Relaxed structures: Fm-3m HfN(100) on Fm-3m RbI(100)

5 cells of HfN(100) on 2 of RbI(100), with [031] along [001]; the film is strained by +2.5% and +2.5% in the plane and −0.6% along its normal. The learned potential PET-MAD placed the film on the substrate, for up to three pairs of terminations. DFT then relaxed up to 6 Å on each side of the interface, with the rest of the substrate held and the rest of the film rigid, and the same atoms of each slab alone.

The interface (30 Hf, 10 I, 30 N and 10 Rb atoms), relaxed in r2SCAN+rVV10:
80
Lattice="5.1726 5.1726 0 -5.1726 5.1726 0 0 0 43.2" pbc="T T F"
I -2.587 2.59 7.029
I 2.586 2.59 7.029
Rb 0.001 0.005 7.053
Rb 0.001 5.177 7.053
Rb -2.576 2.596 10.692
Rb 2.597 2.596 10.692
I -0.005 5.175 10.7
I 5.168 5.175 10.7
Rb 0 0 14.357
I -2.586 2.586 14.357
I 2.586 2.586 14.357
Rb 0 5.173 14.357
I -0.025 0.058 17.997
Rb -2.628 2.629 18.01
I 0.081 5.094 17.996
Rb -2.489 7.695 18.008
Rb -0.018 0.195 21.597
Rb 0.107 4.91 21.6
I -2.299 7.531 21.665
I 2.391 7.919 21.671
N -0.955 4.628 24.836
N -4.083 5.655 24.837
N 2.128 3.602 24.915
N 3.18 6.68 24.915
N 0.067 7.728 24.888
Hf 0.068 2.555 25.017
Hf -3.028 3.575 24.954
Hf 4.189 4.608 25.036
Hf 1.119 5.676 25.035
Hf -2.011 6.708 24.955
N 0.067 2.555 27.094
N -3.039 3.59 27.078
N 4.207 4.628 27.105
N 1.099 5.656 27.105
N -1.999 6.693 27.078
Hf 2.131 3.585 27.196
Hf -0.977 4.633 27.166
Hf -4.061 5.65 27.166
Hf 3.176 6.699 27.196
Hf 0.067 7.728 27.185
Hf -3.034 3.591 29.342
Hf -2.004 6.693 29.342
Hf 0.067 2.556 29.354
N 2.137 3.587 29.434
N -0.968 4.624 29.42
Hf 4.205 4.617 29.357
N -4.07 5.661 29.42
Hf 1.102 5.667 29.357
N 3.17 6.698 29.434
N 0.067 7.728 29.429
N 0.068 2.556 31.612
N -3.036 3.591 31.612
Hf 2.137 3.591 31.612
Hf -0.967 4.625 31.612
N 4.206 4.625 31.612
Hf -4.07 5.66 31.612
N 1.102 5.66 31.612
N -2.001 6.694 31.612
Hf 3.171 6.694 31.612
Hf 0.068 7.729 31.612
Hf 0.069 2.556 33.847
Hf -3.035 3.59 33.847
Hf 4.207 4.625 33.847
Hf 1.104 5.659 33.847
Hf -2 6.694 33.847
N 2.139 3.589 33.875
N -0.964 4.624 33.875
N -4.068 5.658 33.875
N 3.174 6.693 33.875
N 0.07 7.727 33.875
Hf 2.14 3.59 35.988
Hf -0.964 4.624 35.988
Hf -4.067 5.659 35.988
Hf 3.174 6.693 35.988
Hf 0.071 7.728 35.988
N 0.072 2.554 36.166
N -3.032 3.589 36.166
N 4.21 4.623 36.166
N 1.106 5.658 36.166
N -1.997 6.692 36.166

The strained slab of Fm-3m HfN(100) alone (30 Hf and 30 N atoms), relaxed in r2SCAN+rVV10:
60
Lattice="5.1726 5.1726 0 -5.1726 5.1726 0 0 0 25.6" pbc="T T F"
N 2.145 3.588 7.169
N -0.959 4.623 7.169
N -4.062 5.657 7.169
N 3.179 6.692 7.169
N 0.076 7.726 7.169
Hf 0.076 2.554 7.313
Hf -3.028 3.588 7.313
Hf 4.214 4.623 7.313
Hf 1.11 5.657 7.313
Hf -1.993 6.692 7.313
N 0.075 2.554 9.392
N -3.028 3.589 9.393
N 4.214 4.624 9.393
N 1.11 5.658 9.392
N -1.994 6.693 9.393
Hf 2.144 3.589 9.494
Hf -0.959 4.624 9.494
Hf -4.063 5.658 9.494
Hf 3.179 6.693 9.494
Hf 0.075 7.727 9.494
Hf 0.075 2.556 11.651
Hf -3.028 3.59 11.651
N 2.144 3.59 11.734
N -0.959 4.625 11.734
Hf 4.213 4.625 11.651
N -4.063 5.659 11.734
Hf 1.11 5.659 11.651
Hf -1.994 6.694 11.651
N 3.179 6.694 11.734
N 0.075 7.729 11.734
N 0.075 2.556 13.915
N -3.028 3.591 13.915
Hf 2.144 3.591 13.915
Hf -0.959 4.625 13.915
N 4.213 4.625 13.915
Hf -4.063 5.66 13.915
N 1.11 5.66 13.915
N -1.994 6.694 13.915
Hf 3.179 6.694 13.915
Hf 0.075 7.729 13.915
Hf 0.077 2.556 16.151
Hf -3.027 3.591 16.151
N 2.147 3.589 16.178
N -0.957 4.624 16.178
Hf 4.215 4.625 16.151
N -4.06 5.658 16.178
Hf 1.111 5.66 16.151
Hf -1.992 6.694 16.151
N 3.182 6.693 16.178
N 0.078 7.727 16.178
Hf 2.147 3.59 18.292
Hf -0.956 4.624 18.292
Hf -4.06 5.659 18.292
Hf 3.182 6.694 18.292
Hf 0.078 7.728 18.292
N 0.079 2.555 18.47
N -3.024 3.589 18.47
N 4.217 4.624 18.47
N 1.114 5.658 18.47
N -1.99 6.693 18.47
